Relaxed structures from a DFT study of the reaction Ru(Cp)* → Ru(cyclo[CCHCHCHCH])* + H* on Ru(0001) precovered with 3.9 N per nm²

They can include metastable forms and reference structures, such as a clean host or a free molecule. Learned potentials proposed many of the starting structures, and made any amorphous part.

A slab (N4Ru64), relaxed in rev-vdW-DF2 with the first 32 atoms held:
68
Lattice="10.8425 0 0 -5.4212 9.3898 0 0 0 25" pbc="T T F"
Ru 0 1.565 6
Ru 2.711 1.565 6
Ru 5.421 1.565 6
Ru 8.132 1.565 6
Ru -1.355 3.912 6
Ru 1.355 3.912 6
Ru 4.066 3.912 6
Ru 6.777 3.912 6
Ru -2.711 6.26 6
Ru 0 6.26 6
Ru 2.711 6.26 6
Ru 5.421 6.26 6
Ru -4.066 8.607 6
Ru -1.355 8.607 6
Ru 1.355 8.607 6
Ru 4.066 8.607 6
Ru 1.355 0.783 8.138
Ru 4.066 0.783 8.138
Ru 6.777 0.783 8.138
Ru 9.487 0.783 8.138
Ru 0 3.13 8.138
Ru 2.711 3.13 8.138
Ru 5.421 3.13 8.138
Ru 8.132 3.13 8.138
Ru -1.355 5.477 8.138
Ru 1.355 5.477 8.138
Ru 4.066 5.477 8.138
Ru 6.777 5.477 8.138
Ru -2.711 7.825 8.138
Ru 0 7.825 8.138
Ru 2.711 7.825 8.138
Ru 5.421 7.825 8.138
Ru 2.727 1.56 10.25
Ru 8.141 1.558 10.237
Ru 5.429 6.26 10.231
Ru 5.414 1.543 10.318
Ru -0.008 1.562 10.291
Ru -1.366 3.906 10.283
Ru 1.37 3.91 10.274
Ru 4.056 3.925 10.297
Ru 6.785 3.914 10.304
Ru 2.722 6.249 10.271
Ru -2.716 6.252 10.282
Ru 0.007 6.262 10.281
Ru -4.066 8.606 10.307
Ru -1.344 8.615 10.252
Ru 1.342 8.616 10.291
Ru 4.084 8.606 10.301
Ru 5.409 3.122 12.325
Ru 0.003 3.19 12.317
Ru -1.367 5.415 12.33
Ru 1.369 5.471 12.338
Ru 2.668 7.79 12.322
Ru 9.541 0.745 12.395
Ru 1.278 0.778 12.394
Ru 6.751 0.767 12.395
Ru 2.698 3.218 12.395
Ru 8.131 3.202 12.396
Ru 6.849 5.445 12.407
Ru 3.995 5.451 12.401
Ru -2.719 7.773 12.392
Ru 0.089 7.772 12.402
Ru 5.431 7.878 12.413
Ru 4.094 0.796 12.477
N 8.143 1.573 13.426
N 5.425 6.238 13.428
N 2.617 1.646 13.456
N -1.319 8.486 13.456
